Relaxed structures from a DFT study of an adlayer of Me-amd on Ru(0001)

They can include metastable forms and reference structures, such as a clean host or a free molecule. Learned potentials proposed many of the starting structures, and made any amorphous part.

A slab (C4H9N2Ru64), relaxed in rev-vdW-DF2 with the first 32 atoms held:
79
Lattice="10.8425 0 0 -5.4212 9.3898 0 0 0 25" pbc="T T F"
Ru 0 1.565 6
Ru 2.711 1.565 6
Ru 5.421 1.565 6
Ru 8.132 1.565 6
Ru -1.355 3.912 6
Ru 1.355 3.912 6
Ru 4.066 3.912 6
Ru 6.777 3.912 6
Ru -2.711 6.26 6
Ru 0 6.26 6
Ru 2.711 6.26 6
Ru 5.421 6.26 6
Ru -4.066 8.607 6
Ru -1.355 8.607 6
Ru 1.355 8.607 6
Ru 4.066 8.607 6
Ru 1.355 0.783 8.138
Ru 4.066 0.783 8.138
Ru 6.777 0.783 8.138
Ru 9.487 0.783 8.138
Ru 0 3.13 8.138
Ru 2.711 3.13 8.138
Ru 5.421 3.13 8.138
Ru 8.132 3.13 8.138
Ru -1.355 5.477 8.138
Ru 1.355 5.477 8.138
Ru 4.066 5.477 8.138
Ru 6.777 5.477 8.138
Ru -2.711 7.825 8.138
Ru 0 7.825 8.138
Ru 2.711 7.825 8.138
Ru 5.421 7.825 8.138
Ru 0.007 1.559 10.266
Ru 2.711 1.562 10.27
Ru 5.428 1.56 10.273
Ru 8.137 1.558 10.27
Ru -1.347 3.909 10.279
Ru 1.363 3.906 10.262
Ru 4.067 3.906 10.271
Ru 6.781 3.909 10.267
Ru -2.706 6.256 10.266
Ru 0.005 6.258 10.263
Ru 2.712 6.253 10.268
Ru 5.427 6.256 10.266
Ru -4.053 8.605 10.274
Ru -1.353 8.601 10.269
Ru 1.358 8.6 10.272
Ru 4.072 8.6 10.266
Ru 4.11 0.809 12.324
Ru 6.779 0.776 12.334
Ru 9.465 0.777 12.32
Ru -0.01 3.144 12.326
Ru 2.732 3.146 12.327
Ru 5.421 3.128 12.332
Ru 8.132 3.126 12.33
Ru -1.345 5.456 12.325
Ru 1.354 5.475 12.335
Ru 4.064 5.476 12.333
Ru 6.762 5.451 12.32
Ru 0.024 7.829 12.326
Ru 2.709 7.817 12.335
Ru 5.383 7.797 12.318
Ru 1.357 0.768 12.391
Ru -2.717 7.828 12.39
N 1.417 0.592 14.452
N -2.868 7.95 14.451
H 0.749 2.576 14.618
H -1.533 6.337 14.618
C -3.517 8.921 15.109
C 0.816 1.668 15.242
C -2.274 6.869 15.24
H -0.21 1.417 15.568
H -3.028 6.127 15.558
H 1.429 1.93 16.12
H -1.734 7.249 16.122
C -3.717 8.808 16.603
H -3.785 7.76 16.912
H -4.638 9.309 16.915
H -2.879 9.268 17.154

A slab (C4H9N2Ru64), relaxed in rev-vdW-DF2 with the first 32 atoms held:
79
Lattice="10.8425 0 0 -5.4212 9.3898 0 0 0 25" pbc="T T F"
Ru 0 1.565 6
Ru 2.711 1.565 6
Ru 5.421 1.565 6
Ru 8.132 1.565 6
Ru -1.355 3.912 6
Ru 1.355 3.912 6
Ru 4.066 3.912 6
Ru 6.777 3.912 6
Ru -2.711 6.26 6
Ru 0 6.26 6
Ru 2.711 6.26 6
Ru 5.421 6.26 6
Ru -4.066 8.607 6
Ru -1.355 8.607 6
Ru 1.355 8.607 6
Ru 4.066 8.607 6
Ru 1.355 0.783 8.138
Ru 4.066 0.783 8.138
Ru 6.777 0.783 8.138
Ru 9.487 0.783 8.138
Ru 0 3.13 8.138
Ru 2.711 3.13 8.138
Ru 5.421 3.13 8.138
Ru 8.132 3.13 8.138
Ru -1.355 5.477 8.138
Ru 1.355 5.477 8.138
Ru 4.066 5.477 8.138
Ru 6.777 5.477 8.138
Ru -2.711 7.825 8.138
Ru 0 7.825 8.138
Ru 2.711 7.825 8.138
Ru 5.421 7.825 8.138
Ru 0.004 1.556 10.273
Ru 2.719 1.557 10.275
Ru 5.423 1.56 10.259
Ru 8.143 1.562 10.258
Ru -1.348 3.909 10.268
Ru 1.362 3.892 10.267
Ru 4.073 3.909 10.269
Ru 6.784 3.906 10.258
Ru -2.702 6.256 10.267
Ru -0.006 6.262 10.266
Ru 2.729 6.26 10.262
Ru 5.424 6.256 10.268
Ru -4.059 8.599 10.276
Ru -1.346 8.594 10.276
Ru 1.361 8.6 10.262
Ru 4.07 8.597 10.274
Ru 1.357 0.78 12.337
Ru 4.045 0.782 12.326
Ru 9.511 0.785 12.325
Ru -0.006 3.106 12.328
Ru 2.723 3.107 12.329
Ru 5.399 3.155 12.315
Ru 8.163 3.155 12.316
Ru 1.356 5.428 12.298
Ru -1.379 5.463 12.328
Ru 4.093 5.465 12.327
Ru 6.776 5.471 12.333
Ru -2.716 7.813 12.336
Ru 5.431 7.812 12.336
Ru 6.775 0.796 12.365
Ru 0.04 7.822 12.384
Ru 2.677 7.812 12.38
N 1.374 7.741 14.195
H 1.085 5.606 14.294
N 6.768 0.661 14.439
H 6.403 2.709 14.674
C 1.377 6.473 14.94
C 1.45 8.868 14.997
C 6.759 1.859 15.277
H 2.364 6.233 15.366
H 7.775 2.112 15.628
H 0.602 6.46 15.725
H 6.081 1.752 16.139
C 1.659 8.709 16.479
H 2.395 7.921 16.684
H 7.44 0.246 16.933
H 0.72 8.423 16.98

A slab (C8H18N4Ru64), relaxed in rev-vdW-DF2 with the first 32 atoms held:
94
Lattice="10.8425 0 0 -5.4212 9.3898 0 0 0 25" pbc="T T F"
Ru 0 1.565 6
Ru 2.711 1.565 6
Ru 5.421 1.565 6
Ru 8.132 1.565 6
Ru -1.355 3.912 6
Ru 1.355 3.912 6
Ru 4.066 3.912 6
Ru 6.777 3.912 6
Ru -2.711 6.26 6
Ru 0 6.26 6
Ru 2.711 6.26 6
Ru 5.421 6.26 6
Ru -4.066 8.607 6
Ru -1.355 8.607 6
Ru 1.355 8.607 6
Ru 4.066 8.607 6
Ru 1.355 0.783 8.138
Ru 4.066 0.783 8.138
Ru 6.777 0.783 8.138
Ru 9.487 0.783 8.138
Ru 0 3.13 8.138
Ru 2.711 3.13 8.138
Ru 5.421 3.13 8.138
Ru 8.132 3.13 8.138
Ru -1.355 5.477 8.138
Ru 1.355 5.477 8.138
Ru 4.066 5.477 8.138
Ru 6.777 5.477 8.138
Ru -2.711 7.825 8.138
Ru 0 7.825 8.138
Ru 2.711 7.825 8.138
Ru 5.421 7.825 8.138
Ru 0.007 1.565 10.275
Ru 2.724 1.561 10.265
Ru 5.431 1.558 10.268
Ru 8.14 1.558 10.261
Ru -1.341 3.906 10.27
Ru 1.358 3.912 10.278
Ru 4.07 3.906 10.259
Ru 6.788 3.905 10.281
Ru -2.704 6.259 10.275
Ru 0.013 6.256 10.265
Ru 2.721 6.253 10.268
Ru 5.429 6.253 10.261
Ru -4.052 8.601 10.27
Ru -1.352 8.607 10.279
Ru 1.359 8.601 10.259
Ru 4.077 8.6 10.281
Ru 1.338 0.777 12.31
Ru 6.808 0.778 12.324
Ru 9.484 0.754 12.325
Ru 2.745 3.123 12.308
Ru 5.442 3.143 12.325
Ru 8.12 3.131 12.324
Ru 6.774 5.449 12.325
Ru -1.372 5.472 12.31
Ru 4.097 5.473 12.323
Ru 0.035 7.817 12.309
Ru 2.731 7.838 12.325
Ru 5.41 7.826 12.324
Ru 4.075 0.771 12.4
Ru 0.018 3.134 12.392
Ru 1.364 5.466 12.4
Ru -2.693 7.829 12.393
N 4.023 0.584 14.476
N 0.224 3.22 14.467
N 1.322 5.274 14.475
N -2.496 7.919 14.467
H 9.733 1.612 14.659
H 4.632 2.58 14.667
H 7.017 6.309 14.659
H 1.93 7.27 14.672
C 0.884 4.185 15.12
C -1.84 8.887 15.122
C 4.619 1.658 15.271
C -0.331 2.118 15.253
C 1.924 6.344 15.27
C -3.049 6.817 15.254
H 0.433 1.358 15.506
H -2.283 6.059 15.507
H 2.974 6.123 15.54
H 5.666 1.438 15.552
H 4.034 1.875 16.183
H -0.814 2.472 16.18
H 1.348 6.554 16.189
H -3.534 7.169 16.18
C 1.166 4.029 16.6
C -1.571 8.735 16.605
H 1.261 2.971 16.869
H 2.101 4.532 16.874
H -1.452 7.679 16.872
H -0.654 9.261 16.893
H 0.36 4.459 17.218
H -2.397 9.141 17.213

A slab (C8H18N4Ru64), relaxed in rev-vdW-DF2 with the first 32 atoms held:
94
Lattice="10.8425 0 0 -5.4212 9.3898 0 0 0 25" pbc="T T F"
Ru 0 1.565 6
Ru 2.711 1.565 6
Ru 5.421 1.565 6
Ru 8.132 1.565 6
Ru -1.355 3.912 6
Ru 1.355 3.912 6
Ru 4.066 3.912 6
Ru 6.777 3.912 6
Ru -2.711 6.26 6
Ru 0 6.26 6
Ru 2.711 6.26 6
Ru 5.421 6.26 6
Ru -4.066 8.607 6
Ru -1.355 8.607 6
Ru 1.355 8.607 6
Ru 4.066 8.607 6
Ru 1.355 0.783 8.138
Ru 4.066 0.783 8.138
Ru 6.777 0.783 8.138
Ru 9.487 0.783 8.138
Ru 0 3.13 8.138
Ru 2.711 3.13 8.138
Ru 5.421 3.13 8.138
Ru 8.132 3.13 8.138
Ru -1.355 5.477 8.138
Ru 1.355 5.477 8.138
Ru 4.066 5.477 8.138
Ru 6.777 5.477 8.138
Ru -2.711 7.825 8.138
Ru 0 7.825 8.138
Ru 2.711 7.825 8.138
Ru 5.421 7.825 8.138
Ru -0.006 1.567 10.268
Ru 2.736 1.568 10.27
Ru 5.416 1.571 10.262
Ru 8.152 1.566 10.265
Ru -1.341 3.905 10.278
Ru 1.366 3.905 10.268
Ru 4.071 3.9 10.274
Ru 6.786 3.904 10.275
Ru -2.7 6.247 10.264
Ru 0.006 6.265 10.276
Ru 2.721 6.258 10.258
Ru 5.427 6.252 10.261
Ru -4.061 8.589 10.259
Ru -1.346 8.604 10.264
Ru 1.363 8.59 10.255
Ru 4.075 8.603 10.268
Ru 1.34 0.744 12.28
Ru 6.821 0.805 12.296
Ru 9.487 0.765 12.324
Ru 5.431 3.146 12.329
Ru 8.141 3.136 12.331
Ru 6.774 5.434 12.32
Ru -1.364 5.452 12.322
Ru 4.097 5.479 12.325
Ru 2.757 7.839 12.31
Ru 5.384 7.814 12.31
Ru 4.107 0.746 12.368
Ru 0.039 3.121 12.385
Ru 2.685 3.131 12.382
Ru 1.387 5.484 12.371
Ru -2.707 7.789 12.369
Ru -0.028 7.872 12.361
N 1.35 3.03 14.208
N -0.639 9.096 14.223
H 6.754 0.549 14.339
H 1.606 0.901 14.295
N 1.432 5.333 14.45
N -2.583 7.846 14.454
H 6.787 6.383 14.711
H 1.917 7.347 14.683
C 1.328 1.763 14.95
C 5.838 0.409 14.966
C 1.305 4.153 15.007
C -1.642 8.572 15.014
H 5.525 1.412 15.298
C 1.535 6.515 15.296
C -3.59 7.197 15.288
H 0.335 1.534 15.371
H -4.401 7.898 15.563
H 2.096 1.746 15.744
H 0.547 6.814 15.688
H 0.783 9.214 15.828
H 2.237 6.364 16.134
H -3.155 6.759 16.201
C 1.099 4.001 16.493
C -1.653 8.856 16.497
H 4.126 0.483 16.704
H 0.354 3.223 16.701
H 0.748 4.935 16.943
H -2.662 8.757 16.911
H 2.034 3.709 16.999
H -0.995 8.162 17.048

A slab (C8H18N4Ru64), relaxed in rev-vdW-DF2 with the first 32 atoms held:
94
Lattice="10.8425 0 0 -5.4212 9.3898 0 0 0 25" pbc="T T F"
Ru 0 1.565 6
Ru 2.711 1.565 6
Ru 5.421 1.565 6
Ru 8.132 1.565 6
Ru -1.355 3.912 6
Ru 1.355 3.912 6
Ru 4.066 3.912 6
Ru 6.777 3.912 6
Ru -2.711 6.26 6
Ru 0 6.26 6
Ru 2.711 6.26 6
Ru 5.421 6.26 6
Ru -4.066 8.607 6
Ru -1.355 8.607 6
Ru 1.355 8.607 6
Ru 4.066 8.607 6
Ru 1.355 0.783 8.138
Ru 4.066 0.783 8.138
Ru 6.777 0.783 8.138
Ru 9.487 0.783 8.138
Ru 0 3.13 8.138
Ru 2.711 3.13 8.138
Ru 5.421 3.13 8.138
Ru 8.132 3.13 8.138
Ru -1.355 5.477 8.138
Ru 1.355 5.477 8.138
Ru 4.066 5.477 8.138
Ru 6.777 5.477 8.138
Ru -2.711 7.825 8.138
Ru 0 7.825 8.138
Ru 2.711 7.825 8.138
Ru 5.421 7.825 8.138
Ru 0.009 1.558 10.271
Ru 2.717 1.556 10.259
Ru 5.429 1.561 10.283
Ru 8.147 1.561 10.27
Ru -1.35 3.909 10.26
Ru 1.367 3.906 10.275
Ru 4.077 3.912 10.259
Ru 6.789 3.909 10.273
Ru -2.706 6.257 10.277
Ru 0.006 6.257 10.26
Ru 2.721 6.256 10.271
Ru 5.434 6.253 10.265
Ru -4.054 8.6 10.265
Ru -1.346 8.598 10.273
Ru 1.367 8.596 10.27
Ru 4.061 8.611 10.282
Ru 1.376 0.795 12.31
Ru 4.085 0.795 12.324
Ru 6.747 0.799 12.322
Ru 0.023 3.145 12.324
Ru 2.72 3.125 12.332
Ru 5.42 3.107 12.324
Ru 8.139 3.122 12.316
Ru 1.354 5.45 12.324
Ru -1.31 5.451 12.322
Ru 4.065 5.453 12.31
Ru 0.01 7.822 12.316
Ru 5.43 7.82 12.301
Ru 9.496 0.773 12.393
Ru 6.794 5.477 12.401
Ru -2.702 7.81 12.401
Ru 2.724 7.822 12.393
N 9.531 0.538 14.464
N 6.915 5.617 14.479
N -2.767 7.637 14.479
N 2.948 7.908 14.464
H 3.349 0.219 14.652
H -0.663 2.52 14.678
H 5.562 4.023 14.652
H 1.562 6.35 14.68
C -3.265 6.58 15.134
C 3.663 8.841 15.106
C -0.668 1.583 15.26
C 6.315 4.542 15.268
C 2.371 6.825 15.26
C -2.142 8.697 15.268
H 0.386 1.342 15.497
H 3.109 6.035 15.494
H 7.061 3.786 15.578
H -1.113 8.435 15.579
H 9.628 1.784 16.198
H 5.791 4.923 16.163
H 1.923 7.195 16.199
H -2.736 8.958 16.162
C -3.058 6.461 16.629
C 3.997 8.649 16.571
H 4.072 7.583 16.816
H 4.955 9.122 16.817
H -3.008 5.411 16.936
H -2.125 6.945 16.936
H -3.881 6.935 17.192
H 3.229 9.089 17.228

A slab (C8H18N4Ru64), relaxed in rev-vdW-DF2 with the first 32 atoms held:
94
Lattice="10.8425 0 0 -5.4212 9.3898 0 0 0 25" pbc="T T F"
Ru 0 1.565 6
Ru 2.711 1.565 6
Ru 5.421 1.565 6
Ru 8.132 1.565 6
Ru -1.355 3.912 6
Ru 1.355 3.912 6
Ru 4.066 3.912 6
Ru 6.777 3.912 6
Ru -2.711 6.26 6
Ru 0 6.26 6
Ru 2.711 6.26 6
Ru 5.421 6.26 6
Ru -4.066 8.607 6
Ru -1.355 8.607 6
Ru 1.355 8.607 6
Ru 4.066 8.607 6
Ru 1.355 0.783 8.138
Ru 4.066 0.783 8.138
Ru 6.777 0.783 8.138
Ru 9.487 0.783 8.138
Ru 0 3.13 8.138
Ru 2.711 3.13 8.138
Ru 5.421 3.13 8.138
Ru 8.132 3.13 8.138
Ru -1.355 5.477 8.138
Ru 1.355 5.477 8.138
Ru 4.066 5.477 8.138
Ru 6.777 5.477 8.138
Ru -2.711 7.825 8.138
Ru 0 7.825 8.138
Ru 2.711 7.825 8.138
Ru 5.421 7.825 8.138
Ru -0.007 1.568 10.268
Ru 2.737 1.568 10.271
Ru 5.415 1.57 10.263
Ru 8.152 1.566 10.265
Ru -1.341 3.906 10.28
Ru 1.364 3.906 10.268
Ru 4.07 3.901 10.273
Ru 6.786 3.905 10.275
Ru -2.7 6.247 10.263
Ru 0.006 6.265 10.277
Ru 2.72 6.259 10.257
Ru 5.427 6.252 10.261
Ru -4.061 8.59 10.26
Ru -1.346 8.604 10.265
Ru 1.363 8.591 10.254
Ru 4.075 8.603 10.268
Ru 1.338 0.747 12.28
Ru 6.82 0.804 12.295
Ru 9.485 0.766 12.325
Ru 8.141 3.138 12.331
Ru 5.429 3.15 12.327
Ru 6.775 5.433 12.319
Ru -1.367 5.454 12.323
Ru 4.096 5.48 12.324
Ru 2.754 7.843 12.312
Ru 5.383 7.815 12.309
Ru 4.098 0.744 12.368
Ru 0.038 3.122 12.387
Ru 2.685 3.131 12.379
Ru 1.387 5.483 12.373
Ru -2.711 7.798 12.367
Ru -0.022 7.877 12.365
N 1.365 3.022 14.208
N -0.649 9.105 14.238
H 1.604 0.887 14.289
H 6.475 1.026 14.307
N -2.604 7.867 14.449
N 1.451 5.325 14.451
H 6.38 6.927 14.659
H 1.918 7.344 14.669
C 1.355 1.754 14.948
C 5.801 0.451 14.986
C 1.34 4.144 15.01
C -1.591 8.476 15.025
C 1.585 6.503 15.298
C -3.611 7.224 15.29
H 0.373 1.533 15.4
H 5.356 1.23 15.631
H 1.035 9.187 15.583
H 2.149 1.727 15.718
H -3.215 6.307 15.762
H 0.618 6.784 15.751
H 2.336 6.357 16.092
H -3.988 7.903 16.076
C 1.181 3.99 16.501
C -1.482 8.482 16.532
H 0.438 3.216 16.733
H -1.759 7.501 16.941
H -0.48 8.734 16.887
H 2.131 3.691 16.974
H 0.852 4.925 16.965
H -2.183 9.219 16.964

A slab (C12H27N6Ru64), relaxed in rev-vdW-DF2 with the first 32 atoms held:
109
Lattice="10.8425 0 0 -5.4212 9.3898 0 0 0 25" pbc="T T F"
Ru 0 1.565 6
Ru 2.711 1.565 6
Ru 5.421 1.565 6
Ru 8.132 1.565 6
Ru -1.355 3.912 6
Ru 1.355 3.912 6
Ru 4.066 3.912 6
Ru 6.777 3.912 6
Ru -2.711 6.26 6
Ru 0 6.26 6
Ru 2.711 6.26 6
Ru 5.421 6.26 6
Ru -4.066 8.607 6
Ru -1.355 8.607 6
Ru 1.355 8.607 6
Ru 4.066 8.607 6
Ru 1.355 0.783 8.138
Ru 4.066 0.783 8.138
Ru 6.777 0.783 8.138
Ru 9.487 0.783 8.138
Ru 0 3.13 8.138
Ru 2.711 3.13 8.138
Ru 5.421 3.13 8.138
Ru 8.132 3.13 8.138
Ru -1.355 5.477 8.138
Ru 1.355 5.477 8.138
Ru 4.066 5.477 8.138
Ru 6.777 5.477 8.138
Ru -2.711 7.825 8.138
Ru 0 7.825 8.138
Ru 2.711 7.825 8.138
Ru 5.421 7.825 8.138
Ru 1.363 8.589 10.247
Ru -0.01 1.563 10.275
Ru 2.733 1.564 10.27
Ru 5.414 1.573 10.258
Ru 8.157 1.567 10.277
Ru -1.344 3.902 10.286
Ru 1.367 3.909 10.273
Ru 4.074 3.896 10.269
Ru 6.787 3.903 10.271
Ru -2.701 6.246 10.261
Ru 0.001 6.266 10.28
Ru 2.715 6.261 10.253
Ru 5.429 6.254 10.266
Ru -4.063 8.595 10.259
Ru -1.353 8.604 10.263
Ru 4.075 8.605 10.269
Ru 1.352 0.743 12.279
Ru 6.781 0.787 12.266
Ru 5.411 3.149 12.324
Ru -1.344 5.484 12.312
Ru 4.092 5.478 12.316
Ru 6.748 5.461 12.306
Ru 2.732 7.809 12.296
Ru 5.398 7.788 12.302
Ru 4.099 0.748 12.363
Ru 9.471 0.768 12.407
Ru 0.073 3.147 12.36
Ru 2.699 3.133 12.377
Ru 8.156 3.125 12.391
Ru 1.376 5.486 12.376
Ru -2.718 7.798 12.393
Ru -0.032 7.87 12.357
N 1.403 3.026 14.214
N -0.649 9.146 14.235
H 6.736 0.597 14.301
H 1.191 0.888 14.292
N 9.224 0.86 14.503
N 8.427 3.041 14.471
H -2.576 5.114 14.525
N 1.408 5.327 14.464
N -2.609 7.935 14.495
H 1.463 7.391 14.637
H 4.477 8.279 14.674
H 6.52 6.767 14.766
C 5.838 0.463 14.949
C 1.464 1.758 14.94
C 1.463 4.14 15.021
C -1.633 8.625 15.043
C 8.78 1.948 15.149
C 8.181 4.263 15.221
H 5.532 1.472 15.28
H 2.473 1.561 15.337
C 1.479 6.515 15.3
C 4.091 9.081 15.321
C -3.633 7.372 15.371
H 7.159 4.296 15.646
H 0.722 1.709 15.755
H 3.19 8.684 15.824
H 0.799 9.276 15.812
H 2.414 6.548 15.887
H -4.226 8.164 15.859
H -1.922 4.426 16.029
H 0.614 6.585 15.986
H 4.843 9.292 16.106
H -3.198 6.732 16.158
C 1.605 3.965 16.511
C -1.573 8.855 16.536
C 8.65 1.915 16.66
H 2.432 3.277 16.744
H 4.223 0.469 16.772
H 0.689 3.53 16.946
H 8.209 0.964 16.988
H 8.015 2.725 17.032
H 1.798 4.913 17.019
H -0.893 8.132 17.021
H -2.558 8.743 17
H 9.631 1.995 17.159

A slab (C12H27N6Ru64), relaxed in rev-vdW-DF2 with the first 32 atoms held:
109
Lattice="10.8425 0 0 -5.4212 9.3898 0 0 0 25" pbc="T T F"
Ru 0 1.565 6
Ru 2.711 1.565 6
Ru 5.421 1.565 6
Ru 8.132 1.565 6
Ru -1.355 3.912 6
Ru 1.355 3.912 6
Ru 4.066 3.912 6
Ru 6.777 3.912 6
Ru -2.711 6.26 6
Ru 0 6.26 6
Ru 2.711 6.26 6
Ru 5.421 6.26 6
Ru -4.066 8.607 6
Ru -1.355 8.607 6
Ru 1.355 8.607 6
Ru 4.066 8.607 6
Ru 1.355 0.783 8.138
Ru 4.066 0.783 8.138
Ru 6.777 0.783 8.138
Ru 9.487 0.783 8.138
Ru 0 3.13 8.138
Ru 2.711 3.13 8.138
Ru 5.421 3.13 8.138
Ru 8.132 3.13 8.138
Ru -1.355 5.477 8.138
Ru 1.355 5.477 8.138
Ru 4.066 5.477 8.138
Ru 6.777 5.477 8.138
Ru -2.711 7.825 8.138
Ru 0 7.825 8.138
Ru 2.711 7.825 8.138
Ru 5.421 7.825 8.138
Ru -1.363 8.614 10.248
Ru 8.13 1.549 10.278
Ru 0.01 1.566 10.27
Ru 2.719 1.558 10.255
Ru 5.434 1.562 10.271
Ru -1.34 3.921 10.274
Ru 1.35 3.92 10.267
Ru 4.074 3.909 10.265
Ru 6.773 3.909 10.261
Ru 0.01 6.242 10.255
Ru -2.707 6.254 10.264
Ru 2.715 6.262 10.27
Ru 5.424 6.268 10.261
Ru -4.055 8.595 10.278
Ru 1.373 8.614 10.277
Ru 4.07 8.612 10.291
Ru 4.069 0.806 12.294
Ru 5.382 3.12 12.307
Ru 8.103 3.139 12.285
Ru 2.724 3.154 12.313
Ru 1.363 5.447 12.321
Ru 4.047 5.456 12.305
Ru 0.002 7.826 12.263
Ru 5.431 7.819 12.316
Ru 1.375 0.789 12.376
Ru 6.763 0.764 12.407
Ru 9.544 0.833 12.357
Ru 0.001 3.109 12.374
Ru -1.364 5.523 12.36
Ru 6.755 5.476 12.397
Ru -2.691 7.767 12.36
Ru 2.717 7.835 12.387
N -0.731 2.045 14.215
N -1.887 6.613 14.232
H 8.146 2.911 14.296
H -0.164 7.884 14.289
N 6.744 0.504 14.506
N 1.278 0.925 14.464
N 6.938 5.501 14.5
N 2.665 7.995 14.475
H 3.651 6.166 14.594
H -2.303 9.372 14.628
H 5.21 1.915 14.666
H 5.131 4.486 14.757
C 9.045 2.737 14.94
C -0.739 7.184 14.941
C 0.282 1.573 15.02
C -2.829 6.026 15.045
C 2.046 8.964 15.149
C 3.448 7.037 15.236
C 2.377 0.449 15.292
C 5.876 1.338 15.327
H -1.471 3.72 15.316
H -0.026 6.412 15.28
C 5.952 4.877 15.375
H 4.427 7.458 15.543
H 2.876 1.276 15.828
H 8.647 2.13 15.77
H -1.041 7.817 15.795
H 6.44 2.059 15.948
H 6.383 4.029 15.932
H 5.241 0.738 16.006
H -3.38 9.079 16.022
H 5.536 5.592 16.105
H 2.917 6.66 16.13
C 0.231 1.843 16.502
C -2.605 6.003 16.539
H 0.114 2.923 16.688
C 2.151 8.99 16.663
H -1.561 5.764 16.782
H -0.631 1.341 16.969
H 1.136 1.506 17.012
H 7.595 5.271 17.036
H -2.821 6.991 16.983
H 3.175 8.753 16.982
H 7.303 0.576 17.078
H 1.487 8.239 17.125

A slab (C12H27N6Ru64), relaxed in rev-vdW-DF2 with the first 32 atoms held:
109
Lattice="10.8425 0 0 -5.4212 9.3898 0 0 0 25" pbc="T T F"
Ru 0 1.565 6
Ru 2.711 1.565 6
Ru 5.421 1.565 6
Ru 8.132 1.565 6
Ru -1.355 3.912 6
Ru 1.355 3.912 6
Ru 4.066 3.912 6
Ru 6.777 3.912 6
Ru -2.711 6.26 6
Ru 0 6.26 6
Ru 2.711 6.26 6
Ru 5.421 6.26 6
Ru -4.066 8.607 6
Ru -1.355 8.607 6
Ru 1.355 8.607 6
Ru 4.066 8.607 6
Ru 1.355 0.783 8.138
Ru 4.066 0.783 8.138
Ru 6.777 0.783 8.138
Ru 9.487 0.783 8.138
Ru 0 3.13 8.138
Ru 2.711 3.13 8.138
Ru 5.421 3.13 8.138
Ru 8.132 3.13 8.138
Ru -1.355 5.477 8.138
Ru 1.355 5.477 8.138
Ru 4.066 5.477 8.138
Ru 6.777 5.477 8.138
Ru -2.711 7.825 8.138
Ru 0 7.825 8.138
Ru 2.711 7.825 8.138
Ru 5.421 7.825 8.138
Ru 1.363 8.599 10.242
Ru -0.012 1.563 10.275
Ru 2.73 1.563 10.273
Ru 5.419 1.568 10.267
Ru 8.149 1.56 10.275
Ru -1.345 3.9 10.281
Ru 1.369 3.907 10.273
Ru 4.07 3.895 10.272
Ru 6.787 3.904 10.273
Ru -2.705 6.252 10.265
Ru 0 6.26 10.266
Ru 2.718 6.258 10.253
Ru 5.429 6.253 10.267
Ru -4.057 8.594 10.267
Ru -1.358 8.607 10.271
Ru 4.079 8.604 10.268
Ru 1.339 0.746 12.284
Ru 6.774 0.764 12.284
Ru 5.415 3.155 12.321
Ru -1.346 5.488 12.307
Ru 4.088 5.476 12.32
Ru 6.748 5.463 12.31
Ru 0.008 7.826 12.298
Ru 2.717 7.814 12.291
Ru 5.405 7.788 12.305
Ru 4.094 0.745 12.389
Ru 9.463 0.762 12.4
Ru 0.068 3.147 12.357
Ru 2.691 3.144 12.384
Ru 8.15 3.114 12.392
Ru 1.358 5.498 12.376
Ru -2.709 7.816 12.414
N 1.371 3.073 14.223
H 1.295 0.926 14.312
N 4.405 0.28 14.431
H 6.16 1.436 14.431
N 9.154 0.807 14.483
N 8.426 3.009 14.468
N 1.261 5.376 14.46
N -2.669 8.039 14.518
H -2.436 5.088 14.566
H 1.024 7.442 14.638
H 4.414 8.223 14.635
H 6.6 6.672 14.727
C 1.421 1.817 14.973
C 1.331 4.193 15.025
C 8.727 1.895 15.138
C -1.821 8.86 15.14
C 5.44 1.01 15.157
C 8.21 4.228 15.23
C 1.104 6.56 15.295
C 4.014 9.015 15.288
C -3.615 7.315 15.361
H 2.389 1.684 15.481
H 7.163 4.325 15.577
H 0.596 1.734 15.7
H 5.033 1.88 15.712
H 3.107 8.606 15.769
H 6.005 0.366 15.853
H 0.188 6.504 15.911
H -4.29 8 15.904
H 1.976 6.716 15.955
H -1.951 4.319 16.097
H -3.109 6.68 16.11
H 4.758 9.219 16.082
C 1.367 4.033 16.524
C 8.555 1.847 16.644
C -1.791 8.873 16.655
H 2.186 3.361 16.823
H 0.43 3.587 16.898
H 8.159 0.872 16.956
H 7.863 2.619 16.995
H 1.51 4.99 17.033
H 4.24 0.297 17.057
H -1.399 7.921 17.053
H -2.809 8.985 17.057
H 9.514 1.983 17.174
